Relaxed point defects in Mg3Ti13C8 (Pm-3m)

Each is one defect in a periodic cell, named by the atoms that it adds and removes. Nearby atoms may have rearranged, and its site needn't be the most stable one. Unless it was free, the lattice is the bulk crystal's, which may come from another functional.

O in place of one C atom (C31Mg12OTi52), relaxed in r2SCAN:
96
Lattice="8.6467 8.6467 0 8.6467 0 8.6467 -17.2934 -17.2934 -17.2934" pbc="T T T"
Ti -12.968 -12.969 -15.194
Mg -8.645 -8.646 -15.128
Ti -15.039 -15.04 -15.041
Ti -10.896 -10.898 -15.04
Ti -12.968 -15.193 -12.969
Ti -10.743 -12.969 -12.969
Ti -8.644 -10.879 -12.97
C -10.76 -10.761 -12.967
C -6.528 -10.761 -12.967
Ti -6.41 -8.645 -12.97
C -6.528 -6.529 -12.967
Ti -10.896 -15.04 -10.898
Ti -8.644 -12.969 -10.88
Ti -10.883 -10.885 -10.885
Ti -6.405 -10.884 -10.885
Ti -4.321 -8.645 -10.879
Ti -6.405 -6.406 -10.885
C -10.76 -12.967 -10.761
C -6.528 -12.967 -10.762
C -4.323 -10.761 -10.762
Mg -8.644 -8.645 -10.82
C -4.323 -6.529 -10.762
Ti -4.321 -4.322 -10.745
Mg -8.645 -15.128 -8.646
Ti -6.41 -12.97 -8.646
Ti -4.321 -10.879 -8.646
Mg -8.644 -10.819 -8.646
C -8.644 -8.645 -8.646
Mg -6.47 -8.645 -8.646
Mg -2.162 -8.646 -8.646
Ti -4.32 -6.412 -8.646
C -4.321 -4.322 -8.646
Ti -2.231 -4.322 -8.646
C -6.528 -12.967 -6.53
C -4.323 -10.761 -6.53
C -4.323 -6.529 -6.53
Ti -4.321 -4.322 -6.547
C -2.113 -4.32 -6.53
Mg 0.003 0.002 -6.472
Ti -6.405 -10.885 -6.406
Ti -4.32 -8.645 -6.412
Ti -6.405 -6.406 -6.406
Ti -2.249 -6.393 -6.394
Ti 0.003 -4.323 -6.412
Ti -2.236 -2.238 -6.406
Ti -4.321 -10.744 -4.322
C -4.321 -8.645 -4.323
Ti -2.231 -8.645 -4.323
Ti -4.321 -6.546 -4.322
C -2.113 -6.529 -4.32
Ti 0.003 -6.412 -4.323
Ti -2.096 -4.322 -4.322
C 0.003 -4.322 -4.322
Ti 2.102 -4.322 -4.323
Ti 0.003 -2.232 -4.322
C -2.113 -2.114 -4.324
C 2.119 -2.115 -4.324
Ti 2.236 0.001 -4.322
C 2.119 2.117 -4.324
Ti -2.249 -2.251 -2.251
Ti 2.255 -2.25 -2.251
Ti 2.255 2.253 -2.251
Ti -2.236 -6.406 -2.238
Ti 0.003 -4.322 -2.233
Mg 0.002 0.001 -2.164
Ti 4.325 0.002 -2.233
C -2.113 -4.324 -2.115
C 2.119 -4.324 -2.115
C 4.328 -2.114 -2.115
C 4.328 2.117 -2.115
Ti 4.326 4.325 -2.098
Mg 0.003 -6.471 0.001
Ti 2.236 -4.321 0.001
Mg 0.002 -2.163 0.001
Ti 4.326 -2.232 0.001
O 0.002 0.001 0.001
Mg 2.167 0.001 0
Mg 6.475 0.002 0.001
Ti 4.325 2.235 0.001
C 4.326 4.325 0.001
Ti 6.416 4.325 0.001
C 2.119 -4.324 2.117
C 4.328 -2.114 2.117
C 4.328 2.117 2.117
C 6.533 4.323 2.117
Ti 4.325 0.001 2.235
Ti 6.41 2.241 2.24
Ti 8.649 4.325 2.234
Ti 2.255 -2.25 2.253
Ti 4.326 -2.097 4.324
C 4.326 0.002 4.325
Ti 6.416 0.002 4.324
C 6.533 2.117 4.322
Ti 8.649 2.235 4.325
C 8.649 4.325 4.324
Ti 10.748 4.325 4.324
